Relaxed point defects in GeCu2S2Te (Cc)

Each is one defect in a periodic cell, named by the atoms that it adds and removes. Nearby atoms may have rearranged, and its site needn't be the most stable one. Unless it was free, the lattice is the bulk crystal's, which may come from another functional.

One S vacancy (Cu16Ge8S15Te8, charge -2), relaxed in r2SCAN+rVV10:
47
Lattice="-5.5243 -5.8102 6.3549 5.5243 -5.8102 -6.3549 7.7909 -5.8102 6.405" pbc="T T T"
Cu 7.879 -8.38 -3.283
Ge 4.402 -6.897 -3.108
S 3.336 -8.788 -2.496
S 6.545 -6.811 -2.345
Te 3.222 -4.777 -2.149
Cu 3.964 -8.498 -0.405
Cu 10.108 -9.028 -0.06
Cu 6.355 -6.644 -0.054
Cu 0.09 -3.002 -0.057
Ge 6.831 -10.48 0.11
Te 1.985 -7.529 0.703
Ge 3.242 -4.748 0.669
S 8.916 -10.709 0.843
Ge 0.694 -10.287 0.794
S 5.724 -8.657 0.84
S 2.167 -2.598 0.808
Cu -1.261 -4.826 2.926
Cu 8.68 -10.667 3.145
Cu -1.043 -8.629 3.099
Cu 8.945 -14.368 3.16
Cu 1.721 -10.677 3.208
Cu 5.72 -8.499 3.153
Ge 2.316 -7.107 3.229
Cu 5.409 -4.85 3.222
Ge 5.616 -12.768 3.383
S -2.163 -6.73 3.789
Te 1.168 -4.765 3.797
Te 4.293 -10.529 3.853
S 4.426 -14.571 4.008
S 7.764 -12.587 3.995
S 7.82 -8.734 4.016
S 4.447 -6.8 3.966
S 1.046 -8.77 4.104
Cu -2.199 -7.054 5.929
Cu 7.378 -12.678 6.284
Cu 4.221 -6.785 6.254
Cu 1.333 -8.955 6.354
Ge 4.569 -10.455 6.524
Te 3.331 -12.693 7.093
S 6.744 -10.639 7.053
Te 0.016 -6.867 7.095
Te 6.651 -6.683 7.092
S 6.621 -14.615 7.238
S 3.405 -8.665 7.222
S 0.106 -10.579 7.286
Ge 3.414 -12.677 9.743
Te 2.283 -10.528 10.672

One Te vacancy (Cu16Ge8S16Te7, charge -2), loosely relaxed in r2SCAN+rVV10:
47
Lattice="-5.5243 -5.8102 6.3549 5.5243 -5.8102 -6.3549 7.7909 -5.8102 6.405" pbc="T T T"
Cu 7.88 -8.499 -3.277
Ge 4.516 -6.874 -2.95
S 6.676 -6.789 -2.36
S 3.326 -8.707 -2.332
Te 3.271 -4.724 -2.294
Cu 3.634 -9.182 -0.164
Cu 6.365 -6.671 -0.08
Cu 0.187 -3.079 -0.052
Ge 6.794 -10.475 0.091
Ge 0.126 -10.441 0.203
Ge 3.158 -4.981 0.491
S 8.927 -10.61 0.825
S 5.608 -8.649 0.784
S 5.496 -4.814 0.849
S 2.283 -2.812 0.795
S 2.266 -10.606 0.862
Ge 2.371 -7.237 2.783
Cu 9.041 -14.303 3.125
Cu 8.698 -10.67 3.121
Cu 5.745 -8.42 3.085
Cu 5.259 -4.906 3.126
Cu -1.301 -4.802 3.138
Cu 1.97 -10.63 3.165
Cu -0.925 -8.52 3.164
Ge 5.65 -12.776 3.421
Te 1.171 -4.846 3.837
S 4.455 -14.589 4.033
S 7.834 -12.58 4.019
Te 4.447 -10.492 3.961
S 7.819 -8.764 4.031
S -2.147 -6.751 3.975
S 4.396 -6.825 3.968
S 1.141 -8.751 4.083
Cu 7.268 -12.568 6.201
Cu 4.17 -6.744 6.245
Cu 4.656 -14.686 6.328
Cu 1.26 -8.989 6.339
Cu -2.392 -6.713 6.259
Ge 4.59 -10.437 6.583
Te 0.028 -6.898 7.132
Te 3.299 -12.662 7.157
S 6.757 -10.623 7.214
S 3.375 -8.657 7.206
Te 6.623 -6.855 7.174
S 6.751 -14.429 7.273
Ge 3.489 -12.762 9.795
Te 2.204 -10.524 10.338

One Cu vacancy (Cu15Ge8S16Te8, charge -1), loosely relaxed in r2SCAN+rVV10:
47
Lattice="-5.5243 -5.8102 6.3549 5.5243 -5.8102 -6.3549 7.7909 -5.8102 6.405" pbc="T T T"
Cu 7.907 -8.49 -3.261
Ge 4.498 -6.988 -2.991
S 6.655 -6.797 -2.374
Te 3.29 -4.723 -2.413
S 3.327 -8.741 -2.339
Cu 6.374 -6.759 -0.081
Cu 0.168 -3.125 -0.077
Cu 10.125 -8.938 -0.041
Ge 0.118 -10.459 0.208
Ge 6.767 -10.418 0.224
Ge 3.391 -4.699 0.217
Te 2.326 -7.072 0.716
S 8.916 -10.656 0.841
S 2.236 -10.55 0.82
S 5.568 -8.67 0.825
S 5.563 -4.826 0.814
S 2.252 -2.832 0.806
Cu 9.071 -14.294 3.108
Cu 1.945 -10.682 3.092
Cu 8.637 -10.688 3.14
Cu -0.948 -8.481 3.087
Cu 5.732 -8.494 3.084
Cu 5.288 -4.873 3.11
Cu -1.372 -4.824 3.099
Ge 2.325 -6.983 3.324
Ge 5.664 -12.774 3.4
Te 1.091 -4.738 3.938
S 4.464 -14.577 4.019
S 7.812 -12.611 4.028
Te 4.412 -10.537 3.963
S 1.131 -8.762 4.011
S 7.802 -8.772 4.037
S -2.181 -6.771 3.977
S 4.471 -6.804 3.99
Cu 1.275 -8.938 6.299
Cu 4.187 -6.758 6.273
Cu -2.488 -6.677 6.279
Cu 7.665 -12.584 6.36
Ge 4.605 -10.469 6.584
Te 3.303 -12.684 7.138
Te -0.011 -6.869 7.129
Te 6.626 -6.888 7.13
S 6.688 -14.47 7.206
S 6.762 -10.66 7.205
S 3.37 -8.676 7.187
Ge 3.458 -12.77 9.775
Te 2.207 -10.525 10.33

One Ge vacancy (Cu16Ge7S16Te8, charge -4), relaxed in r2SCAN+rVV10:
47
Lattice="-5.5243 -5.8102 6.3549 5.5243 -5.8102 -6.3549 7.7909 -5.8102 6.405" pbc="T T T"
Cu 7.876 -8.458 -3.311
Ge 4.448 -7.051 -3.159
S 6.582 -6.814 -2.379
Te 3.326 -4.745 -2.41
S 3.307 -8.801 -2.298
Cu 6.388 -6.68 -0.098
Cu 0.059 -2.955 -0.054
Cu 3.541 -9.067 0.006
Cu 10.162 -8.908 -0.049
Ge 6.803 -10.471 0.249
Ge 3.335 -4.667 0.236
Te 2.168 -7.009 0.747
S 2.25 -10.644 0.828
S 8.956 -10.642 0.828
S 5.636 -8.63 0.837
S 2.219 -2.761 0.761
S 5.524 -4.823 0.858
Cu -0.994 -8.48 2.904
Cu 1.88 -10.705 3.021
Cu 8.676 -10.663 3.137
Cu 5.702 -8.533 3.143
Cu -1.38 -4.866 3.088
Cu 8.967 -14.441 3.199
Cu 5.429 -4.897 3.179
Ge 5.675 -12.798 3.423
Ge 2.329 -7.039 3.378
S -2.224 -6.814 3.929
Te 1.105 -4.748 3.949
S 4.435 -14.597 3.977
S 7.834 -12.594 4.022
Te 4.339 -10.562 3.983
S 1.072 -8.8 4.007
S 7.814 -8.736 4.018
S 4.474 -6.809 4.036
Cu -2.437 -6.636 6.224
Cu 7.468 -12.63 6.35
Cu 1.295 -8.977 6.297
Cu 4.348 -6.79 6.381
Ge 4.639 -10.444 6.617
S 6.713 -14.58 7.098
Te 3.309 -12.669 7.095
Te 0.013 -6.925 7.136
Te 6.793 -6.552 7.104
S 6.794 -10.608 7.21
S 3.373 -8.671 7.239
Ge 3.372 -12.634 9.75
Te 2.194 -10.584 10.686

One Ge vacancy (Cu16Ge7S16Te8, charge -3, atomic moments summing to 0.9 μB), loosely relaxed in r2SCAN+rVV10:
47
Lattice="-5.5243 -5.8102 6.3549 5.5243 -5.8102 -6.3549 7.7909 -5.8102 6.405" pbc="T T T"
Cu 7.885 -8.473 -3.293
Ge 4.451 -7.042 -3.142
S 6.598 -6.812 -2.378
Te 3.318 -4.739 -2.392
S 3.305 -8.806 -2.311
Cu 6.39 -6.684 -0.097
Cu 0.07 -2.972 -0.053
Cu 3.534 -9.081 -0.01
Cu 10.163 -8.893 -0.022
Ge 6.796 -10.479 0.24
Ge 3.367 -4.664 0.241
S 2.237 -10.653 0.786
S 8.948 -10.64 0.828
S 5.621 -8.633 0.818
Te 2.17 -6.978 0.752
S 2.224 -2.782 0.776
S 5.558 -4.817 0.878
Cu -0.989 -8.493 2.907
Cu 1.917 -10.718 3.006
Cu 8.676 -10.665 3.135
Cu 5.712 -8.508 3.118
Cu -1.377 -4.872 3.081
Cu 8.959 -14.41 3.197
Cu 5.421 -4.879 3.2
Ge 5.658 -12.796 3.412
Ge 2.33 -7.019 3.378
S -2.216 -6.822 3.929
Te 1.094 -4.746 3.945
S 4.436 -14.593 4.008
S 7.806 -12.579 4.028
Te 4.371 -10.549 3.956
S 1.087 -8.807 3.974
S 7.807 -8.748 4.019
S 4.474 -6.805 4.037
Cu -2.424 -6.658 6.23
Cu 1.308 -8.986 6.268
Cu 7.462 -12.623 6.353
Cu 4.336 -6.795 6.377
Ge 4.603 -10.456 6.604
S 6.726 -14.585 7.086
Te 3.286 -12.667 7.142
Te 0.016 -6.929 7.122
Te 6.768 -6.592 7.12
S 6.754 -10.6 7.195
S 3.37 -8.672 7.242
Ge 3.368 -12.638 9.795
Te 2.209 -10.548 10.688

One interstitial S atom (Cu16Ge8S17Te8, charge -2), loosely relaxed in r2SCAN+rVV10:
49
Lattice="-5.5243 -5.8102 6.3549 5.5243 -5.8102 -6.3549 7.7909 -5.8102 6.405" pbc="T T T"
Ge 4.487 -6.906 -3.028
S 6.709 -6.846 -2.6
S 3.328 -8.747 -2.411
Te 3.337 -4.687 -2.355
Cu 6.533 -7.069 -0.387
Cu 3.449 -8.889 -0.131
Ge 6.669 -10.695 0.241
Ge 0.101 -10.382 0.248
S 1.823 -2.813 0.339
Ge 3.562 -4.421 0.389
S 5.837 -5.149 0.461
Cu 10.31 -8.938 0.656
S 5.552 -8.766 0.697
Te 2.293 -6.749 0.723
S 8.886 -10.663 0.802
S 2.274 -10.594 0.761
S -0.849 -8.518 1.049
S 4.051 -3.499 2.38
Cu 1.981 -2.704 2.583
Cu 5.433 -5.29 2.696
Cu 5.608 -8.463 2.939
Cu 1.98 -10.644 3.042
Cu 8.757 -10.502 3.065
Cu -1.361 -4.845 3.058
Cu 9.017 -14.261 3.176
Cu -0.865 -8.448 3.319
Ge 2.311 -6.948 3.327
Ge 5.846 -12.701 3.627
S 7.678 -8.675 3.826
Te 4.427 -10.541 3.943
Te 1.051 -4.761 3.947
S 8.013 -12.406 4.024
S 4.446 -6.836 3.987
S -2.176 -6.725 3.983
S 1.237 -8.771 4.077
S 5.122 -14.374 4.761
Cu 7.537 -8.941 6.048
Cu 4.157 -6.75 6.247
Cu 7.657 -12.465 6.303
Cu -2.556 -6.746 6.256
Cu 1.35 -9.019 6.352
Ge 4.489 -10.484 6.566
Te 6.568 -6.803 7.117
Te 3.301 -12.716 7.22
S 6.638 -10.638 7.169
S 3.397 -8.637 7.235
Te -0.137 -7.156 7.34
Ge 3.414 -12.62 9.828
Te 2.066 -10.419 10.358

One interstitial Te atom (Cu16Ge8S16Te9, charge -2), loosely relaxed in r2SCAN+rVV10:
49
Lattice="-5.5243 -5.8102 6.3549 5.5243 -5.8102 -6.3549 7.7909 -5.8102 6.405" pbc="T T T"
Te 5.879 -7.19 -3.873
Cu 8.243 -8.574 -3.222
Te 3.221 -4.832 -2.61
S 3.025 -8.978 -2.304
Ge 4.346 -7.173 -1.823
Cu 6.164 -6.858 -0.247
Cu 10.166 -8.936 -0.073
Cu 0.108 -3.077 -0.123
Cu 3.347 -9.103 0.002
Ge 3.434 -4.658 -0.029
Ge 0.036 -10.525 0.057
Ge 6.669 -10.437 0.214
Te 2.145 -6.882 0.698
S 5.567 -4.859 0.713
S 8.819 -10.577 0.8
S 2.305 -2.945 0.789
S 2.163 -10.755 0.862
S 5.456 -8.687 0.901
Cu 8.89 -14.285 3.04
Cu -0.95 -8.572 3.004
Cu 5.388 -5.123 2.954
Cu 8.562 -10.632 3.081
Cu 5.884 -8.142 3.107
Cu -1.349 -4.861 3.097
Cu 2.306 -10.559 3.191
Ge 2.162 -6.939 3.305
Ge 5.674 -12.791 3.447
Te 4.739 -10.333 3.924
S 1.114 -8.819 3.936
Te 1.08 -4.619 3.916
S 4.768 -14.783 3.988
S 7.83 -12.56 3.982
S 7.895 -8.684 3.986
S -1.979 -6.837 4.049
S 4.302 -6.784 3.954
S 2.146 -12.518 4.389
Cu 1.247 -8.957 6.211
Cu 3.836 -6.704 6.177
Cu 7.527 -12.497 6.268
Cu -2.416 -6.789 6.304
Ge 4.571 -10.451 6.523
Te 6.319 -6.797 6.778
S 6.731 -14.464 7.134
Te 3.338 -12.714 7.145
S 3.307 -8.671 7.136
S 6.703 -10.599 7.217
Te -0.007 -6.915 7.161
Ge 3.711 -12.772 9.732
Te 2.259 -10.621 10.194

One interstitial Te atom (Cu16Ge8S16Te9, charge -1, atomic moments summing to 0.8 μB), loosely relaxed in r2SCAN+rVV10:
49
Lattice="-5.5243 -5.8102 6.3549 5.5243 -5.8102 -6.3549 7.7909 -5.8102 6.405" pbc="T T T"
Te 6.001 -6.978 -3.778
Cu 8.156 -8.607 -3.176
Te 3.25 -4.823 -2.589
S 3.088 -8.915 -2.416
Ge 4.376 -7.141 -1.785
Cu 3.378 -9.019 -0.114
Cu 10.145 -8.935 -0.053
Cu 6.177 -6.829 -0.145
Ge 0.026 -10.492 0.026
Ge 3.402 -4.637 0.002
Ge 6.685 -10.464 0.203
S 2.195 -10.682 0.746
Te 2.119 -6.868 0.691
S 5.539 -4.83 0.74
S 8.836 -10.607 0.778
S 2.259 -2.924 0.809
S 5.468 -8.717 0.887
Cu 8.908 -14.249 3.006
Cu 8.593 -10.677 3.047
Cu -0.934 -8.554 3.011
Cu 5.366 -5.045 2.992
Cu 2.139 -10.694 3.09
Cu 5.861 -8.301 3.108
Cu -1.342 -4.871 3.081
Ge 2.236 -6.98 3.29
Ge 5.667 -12.785 3.415
Te 4.635 -10.389 3.926
S 1.131 -8.823 3.926
S 4.374 -6.803 3.93
Te 1.073 -4.706 3.917
S 4.71 -14.738 4.006
S 7.81 -12.565 3.984
S 7.893 -8.746 3.982
S -1.999 -6.834 4.042
S 2.173 -12.564 4.507
Cu 1.247 -8.966 6.197
Cu 3.933 -6.713 6.157
Cu 7.491 -12.499 6.266
Cu 7.896 -8.892 6.261
Cu -2.426 -6.792 6.3
Ge 4.548 -10.46 6.547
Te 6.392 -6.808 6.846
S 6.712 -14.462 7.141
S 3.306 -8.657 7.111
Te -0.01 -6.928 7.141
Te 3.354 -12.718 7.233
S 6.692 -10.589 7.199
Ge 3.67 -12.785 9.804
Te 2.269 -10.585 10.178

One interstitial Cu atom (Cu17Ge8S16Te8, charge +1), loosely relaxed in r2SCAN+rVV10:
49
Lattice="-5.5243 -5.8102 6.3549 5.5243 -5.8102 -6.3549 7.7909 -5.8102 6.405" pbc="T T T"
Cu 6.823 -6.788 -4.683
Cu 7.929 -8.568 -3.25
Ge 4.447 -7.006 -2.926
S 3.306 -8.846 -2.363
Te 3.271 -4.733 -2.422
S 6.645 -6.853 -2.315
Cu 3.526 -8.924 -0.1
Cu 0.138 -3.116 -0.063
Cu 10.125 -8.973 -0.045
Cu 6.427 -6.774 0.035
Ge 6.761 -10.489 0.208
Ge 0.041 -10.414 0.158
Ge 3.492 -4.74 0.186
S 8.905 -10.662 0.846
S 2.217 -10.604 0.814
S 5.568 -8.689 0.835
Te 2.173 -6.924 0.759
S 5.62 -4.844 0.833
S 2.264 -2.936 0.787
Cu 9.033 -14.31 3.126
Cu 8.609 -10.691 3.135
Cu -0.947 -8.499 3.079
Cu 5.722 -8.519 3.111
Cu -1.375 -4.925 3.079
Cu 5.288 -4.889 3.111
Cu 1.975 -10.683 3.195
Ge 5.649 -12.796 3.414
Ge 2.328 -6.993 3.375
Te 1.059 -4.77 3.948
S 4.469 -14.609 4.029
S 7.802 -12.617 4.015
Te 4.417 -10.554 3.974
S 1.118 -8.773 4.017
S 7.783 -8.787 4.049
S -2.192 -6.823 3.981
S 4.479 -6.818 3.98
Cu -2.434 -6.755 6.249
Cu 4.088 -6.766 6.222
Cu 7.524 -12.546 6.29
Cu 1.291 -8.943 6.292
Ge 4.559 -10.465 6.585
Te 3.339 -12.718 7.149
Te -0.023 -6.91 7.136
S 6.668 -14.434 7.213
S 6.708 -10.641 7.205
S 3.362 -8.664 7.205
Te 6.576 -6.889 7.167
Ge 3.448 -12.805 9.774
Te 2.204 -10.554 10.306

One interstitial Ge atom (Cu16Ge9S16Te8, charge +2), loosely relaxed in r2SCAN+rVV10:
49
Lattice="-5.5243 -5.8102 6.3549 5.5243 -5.8102 -6.3549 7.7909 -5.8102 6.405" pbc="T T T"
Ge 4.411 -6.955 -3.027
Te 3.244 -4.71 -2.477
S 3.268 -8.765 -2.403
S 6.516 -6.932 -2.202
Cu 10.082 -8.962 -0.054
Cu 3.496 -8.809 -0.13
Ge -0.042 -10.452 0.068
Cu 6.35 -6.727 0.07
Ge 3.425 -4.726 0.131
Ge 6.733 -10.431 0.208
S 2.208 -10.598 0.359
S 2.174 -2.938 0.715
S 8.868 -10.632 0.849
Te 2.116 -6.892 0.783
S 5.509 -8.664 0.865
S 5.528 -4.799 0.855
Ge 2.804 -12.074 2.154
Cu -1.003 -8.524 2.966
Cu 2.359 -2.762 3.021
Cu 8.979 -14.286 3.118
Cu 8.589 -10.681 3.125
Cu 5.7 -8.386 3.105
Cu 5.23 -4.859 3.13
Cu -1.41 -4.847 3.093
Ge 5.65 -12.778 3.449
Ge 2.316 -6.959 3.391
S -2.21 -6.823 3.831
Te 1.025 -4.745 3.947
S 4.412 -14.58 4.025
S 7.791 -12.59 4.026
S 7.75 -8.775 4.001
S 1.023 -8.712 3.983
S 4.44 -6.766 4.034
Cu 1.918 -10.704 4.111
Te 4.483 -10.436 4.077
Cu -2.498 -6.883 6.045
Cu 1.28 -9.001 6.238
Cu 7.495 -12.518 6.286
Cu 7.875 -8.982 6.255
Cu 4.158 -6.728 6.311
Ge 4.544 -10.439 6.715
S 6.649 -14.44 7.132
Te 3.28 -12.711 7.126
Te -0.011 -6.893 7.127
Te 6.622 -6.915 7.109
S 6.709 -10.632 7.234
S 3.311 -8.623 7.209
Ge 3.402 -12.788 9.729
Te 2.149 -10.535 10.231

One interstitial Ge atom (Cu16Ge9S16Te8, charge +1, atomic moments summing to 0.7 μB), relaxed in r2SCAN+rVV10:
49
Lattice="-5.5243 -5.8102 6.3549 5.5243 -5.8102 -6.3549 7.7909 -5.8102 6.405" pbc="T T T"
Cu 7.878 -8.531 -3.336
Ge 4.4 -6.967 -3.026
Te 3.237 -4.716 -2.481
S 3.256 -8.775 -2.411
S 6.474 -6.946 -2.171
Cu 10.054 -8.957 -0.055
Cu 3.54 -8.806 -0.147
Ge -0.03 -10.467 0.056
Cu 6.346 -6.708 0.082
Ge 3.404 -4.723 0.129
Ge 6.74 -10.447 0.212
S 2.221 -10.571 0.364
S 2.194 -2.922 0.705
Te 2.131 -6.914 0.78
S 8.873 -10.646 0.854
S 5.536 -8.667 0.866
S 5.507 -4.79 0.869
Ge 2.83 -11.999 2.138
Cu -1.019 -8.517 2.953
Cu 8.967 -14.304 3.116
Cu 8.586 -10.683 3.132
Cu 5.691 -8.393 3.11
Cu -1.395 -4.852 3.102
Cu 5.184 -4.855 3.134
Ge 2.303 -6.962 3.397
Ge 5.661 -12.76 3.466
S -2.221 -6.817 3.831
Te 1.039 -4.73 3.949
S 4.399 -14.571 4.031
S 7.819 -12.597 4.044
Te 4.388 -10.432 3.99
S 7.745 -8.772 3.997
S 0.996 -8.709 3.99
S 4.429 -6.769 4.042
Cu 1.852 -10.723 4.183
Cu -2.46 -6.859 6.044
Cu 7.512 -12.553 6.304
Cu 1.293 -9.012 6.255
Cu 7.897 -8.979 6.255
Cu 4.162 -6.744 6.318
Ge 4.626 -10.433 6.633
S 6.631 -14.464 7.124
Te 3.288 -12.681 7.115
Te 0.006 -6.911 7.131
Te 6.631 -6.925 7.116
S 3.334 -8.652 7.21
S 6.774 -10.651 7.258
Ge 3.392 -12.777 9.712
Te 2.117 -10.539 10.222

S in place of one Cu atom (Cu15Ge8S17Te8, charge +1), relaxed in r2SCAN+rVV10:
48
Lattice="-5.5243 -5.8102 6.3549 5.5243 -5.8102 -6.3549 7.7909 -5.8102 6.405" pbc="T T T"
Cu 7.934 -8.509 -3.26
Ge 4.617 -6.951 -3.005
S 3.391 -8.748 -2.407
S 6.747 -6.789 -2.36
Te 3.334 -4.738 -2.403
Cu 3.486 -8.92 -0.127
Cu 6.421 -6.747 -0.098
Cu 10.074 -8.99 0.013
Cu 0.201 -3.073 -0.038
Ge 0.14 -10.467 0.186
Ge 6.695 -10.494 0.213
Ge 3.395 -4.678 0.2
Te 2.146 -6.914 0.737
S 2.288 -10.602 0.81
S 5.572 -8.66 0.758
S 5.534 -4.888 0.838
S 2.273 -2.834 0.824
S 8.846 -10.584 1.031
Cu 5.827 -8.606 2.995
Cu 2.005 -10.669 3.093
Cu -0.931 -8.49 3.077
Cu -1.295 -4.86 3.084
Cu 5.328 -4.854 3.119
Cu 9.083 -14.241 3.172
Cu 8.658 -10.698 3.285
Ge 2.383 -7.002 3.358
Ge 5.642 -12.791 3.459
S 4.591 -6.876 3.703
Te 4.444 -10.51 3.974
S 1.142 -8.779 3.997
S -2.147 -6.779 3.96
Te 1.157 -4.754 3.959
S 4.468 -14.616 4.065
S 7.786 -12.61 4.089
S 7.837 -8.752 4.059
Cu 1.102 -9.004 6.25
S 3.534 -6.826 6.245
Cu -2.486 -6.72 6.225
Cu 7.514 -12.597 6.363
Ge 4.703 -10.403 6.594
Te 3.332 -12.618 7.125
S 6.676 -14.506 7.215
S 6.838 -10.632 7.219
Te -0.092 -6.901 7.184
Te 6.676 -6.858 7.171
S 3.107 -8.594 7.284
Ge 3.497 -12.768 9.753
Te 2.269 -10.517 10.312

Te in place of one Cu atom (Cu15Ge8S16Te9, charge +1), loosely relaxed in r2SCAN+rVV10:
48
Lattice="-5.5243 -5.8102 6.3549 5.5243 -5.8102 -6.3549 7.7909 -5.8102 6.405" pbc="T T T"
Cu 7.935 -8.471 -3.261
Ge 4.654 -6.98 -2.861
Te 3.328 -4.749 -2.402
S 3.375 -8.767 -2.337
S 6.794 -6.781 -2.262
Cu 3.391 -8.925 -0.07
Cu 10.111 -8.954 -0.031
Cu 6.428 -6.743 -0.006
Cu 0.196 -3.149 -0.005
Ge 0.112 -10.505 0.249
Ge 6.633 -10.427 0.178
Ge 3.4 -4.683 0.209
Te 2.075 -6.892 0.703
S 2.267 -10.653 0.833
S 5.483 -8.634 0.783
S 5.564 -4.83 0.801
S 2.271 -2.845 0.829
S 8.738 -10.403 1.072
Cu 5.87 -8.654 3.015
Cu 2.004 -10.688 3.111
Cu -0.945 -8.5 3.081
Cu -1.361 -4.863 3.093
Cu 5.348 -4.785 3.063
Cu 9.093 -14.305 3.184
Cu 8.629 -10.674 3.35
Ge 2.273 -6.969 3.347
Ge 5.671 -12.803 3.391
S 4.571 -6.86 3.415
Te 1.081 -4.687 3.902
S 4.465 -14.592 4.041
S 7.8 -12.637 4.046
Te 4.446 -10.547 3.951
S 1.125 -8.802 3.984
S -2.138 -6.791 3.991
S 7.824 -8.733 4.126
Te 3.829 -6.571 5.859
Cu 1.243 -8.996 6.243
Cu 7.454 -12.591 6.304
Cu -2.45 -6.743 6.259
Ge 4.629 -10.485 6.561
Te -0.026 -6.915 7.122
S 6.671 -14.511 7.222
Te 3.336 -12.667 7.177
S 6.739 -10.655 7.223
S 3.279 -8.767 7.281
Te 6.774 -6.933 7.345
Ge 3.51 -12.763 9.807
Te 2.241 -10.544 10.382

Cu in place of one S atom (Cu17Ge8S15Te8, charge +1), loosely relaxed in r2SCAN+rVV10:
48
Lattice="-5.5243 -5.8102 6.3549 5.5243 -5.8102 -6.3549 7.7909 -5.8102 6.405" pbc="T T T"
Cu 7.898 -8.48 -3.24
Ge 4.472 -6.974 -3.038
S 3.267 -8.788 -2.419
S 6.623 -6.806 -2.365
Te 3.26 -4.738 -2.403
Cu 3.615 -8.657 -0.221
Cu 10.284 -9.03 -0.058
Cu 6.419 -6.763 -0.051
Ge 6.777 -10.416 0.176
Ge 3.473 -4.697 0.212
Ge 0.655 -10.512 0.459
S 8.917 -10.611 0.845
Te 2.097 -6.856 0.776
S 2.176 -2.938 0.844
S 5.531 -8.648 0.861
S 5.633 -4.828 0.855
Cu 3.016 -10.865 1.052
Cu -0.97 -8.526 3.026
Cu -1.397 -4.845 2.989
Cu 8.931 -14.335 3.144
Cu 8.604 -10.676 3.128
Cu 5.706 -8.449 3.147
Cu 5.353 -4.859 3.137
Cu 1.837 -10.646 3.264
Ge 5.595 -12.76 3.44
Ge 2.32 -6.944 3.393
S -2.216 -6.786 3.827
Te 4.31 -10.48 3.892
Te 1.035 -4.713 3.919
S 4.454 -14.6 4.013
S 7.748 -12.583 4.006
S 7.779 -8.765 4.018
S 1.073 -8.713 4.043
S 4.471 -6.758 4.011
Cu -2.436 -7.159 5.969
Cu 7.406 -12.583 6.298
Cu 1.238 -8.875 6.326
Cu 7.87 -8.92 6.311
Cu 4.224 -6.703 6.292
Ge 4.431 -10.411 6.57
Te 3.345 -12.752 7.082
S 6.605 -10.617 7.119
Te 6.741 -6.784 7.135
Te -0.187 -6.748 7.137
S 6.864 -14.607 7.187
S 3.321 -8.561 7.224
Ge 3.385 -12.747 9.706
Te 2.267 -10.56 10.508

Cu in place of one S atom (Cu17Ge8S15Te8, charge -1), loosely relaxed in r2SCAN+rVV10:
48
Lattice="-5.5243 -5.8102 6.3549 5.5243 -5.8102 -6.3549 7.7909 -5.8102 6.405" pbc="T T T"
Cu 7.887 -8.395 -3.363
Ge 4.407 -6.9 -3.036
S 3.307 -8.832 -2.55
S 6.559 -6.861 -2.326
Te 3.199 -4.759 -2.216
Cu 3.961 -8.893 -0.461
Cu 10.221 -9.05 -0.057
Cu 6.415 -6.712 -0.025
Cu 0.188 -3.077 -0.03
Ge 6.867 -10.549 0.089
Ge 0.597 -10.675 0.331
Ge 3.196 -4.63 0.581
Te 2.216 -7.421 0.706
S 2.263 -2.451 0.733
S 8.954 -10.71 0.831
S 5.743 -8.722 0.793
S 5.57 -4.833 0.879
Cu 2.613 -9.973 1.309
Cu -1.278 -4.928 2.917
Cu 8.929 -14.34 3.136
Cu 8.649 -10.685 3.125
Cu -1.084 -8.546 3.072
Cu 5.756 -8.491 3.102
Cu 5.264 -4.875 3.144
Ge 5.589 -12.79 3.323
Ge 2.305 -7.084 3.262
Cu 1.798 -10.676 3.56
Te 4.323 -10.51 3.841
Te 1.163 -4.757 3.785
S 4.405 -14.578 4
S 7.726 -12.592 3.981
S 7.817 -8.748 4.018
S 4.444 -6.842 3.965
S -2.224 -6.703 3.964
S 0.977 -8.723 4.099
Cu 4.21 -6.814 6.243
Cu 7.519 -12.76 6.327
Cu -2.681 -6.221 6.275
Cu 1.225 -8.921 6.371
Ge 4.602 -10.452 6.546
Te -0.152 -6.819 7.032
Te 3.401 -12.734 7.088
S 6.809 -10.704 7.057
Te 6.634 -6.852 7.139
S 6.762 -14.72 7.213
S 3.355 -8.67 7.203
Ge 3.427 -12.718 9.719
Te 2.195 -10.569 10.441

Cu in place of one S atom (Cu17Ge8S15Te8, charge -3), loosely relaxed in r2SCAN+rVV10:
48
Lattice="-5.5243 -5.8102 6.3549 5.5243 -5.8102 -6.3549 7.7909 -5.8102 6.405" pbc="T T T"
Cu 7.843 -8.422 -3.314
Ge 4.336 -6.93 -3.013
S 3.231 -8.842 -2.471
S 6.492 -6.886 -2.328
Te 3.147 -4.774 -2.174
Cu 4.066 -8.953 -0.439
Cu 10.128 -8.932 -0.055
Cu 6.493 -6.584 -0.045
Cu 0.238 -3.049 -0.043
Ge 6.962 -10.519 0.138
Ge 0.436 -10.54 0.434
Ge 3.143 -4.655 0.64
Te 2.25 -7.556 0.722
S 5.875 -8.644 0.75
S 2.293 -2.448 0.788
S 9.036 -10.7 0.863
S -0.723 -4.904 0.858
S 5.528 -4.817 0.937
Cu 2.601 -10.219 1.185
Cu -1.319 -4.89 3.019
Cu 8.599 -10.682 3.137
Cu -1.153 -8.548 3.112
Cu 5.722 -8.49 3.063
Cu 8.861 -14.324 3.166
Cu 5.258 -4.858 3.228
Ge 5.499 -12.698 3.254
Te 4.062 -10.48 3.29
Ge 2.28 -7.102 3.266
Cu 1.544 -10.686 3.464
Te 1.166 -4.778 3.866
S 4.386 -14.523 4.003
S 7.635 -12.562 4.013
S 7.769 -8.738 4.027
S 4.414 -6.838 3.993
S -2.272 -6.71 3.953
S 0.918 -8.713 4.116
Cu -2.325 -6.455 6.211
Cu 7.577 -12.737 6.346
Ge 4.925 -10.333 6.277
Cu 4.186 -6.866 6.275
Cu 1.349 -9.08 6.359
Te 0.093 -6.921 6.986
Te 3.46 -12.563 7.069
Te 6.614 -6.862 7.139
S 6.663 -14.626 7.242
S 3.423 -8.753 7.256
Ge 3.373 -12.702 9.667
Te 2.155 -10.567 10.504
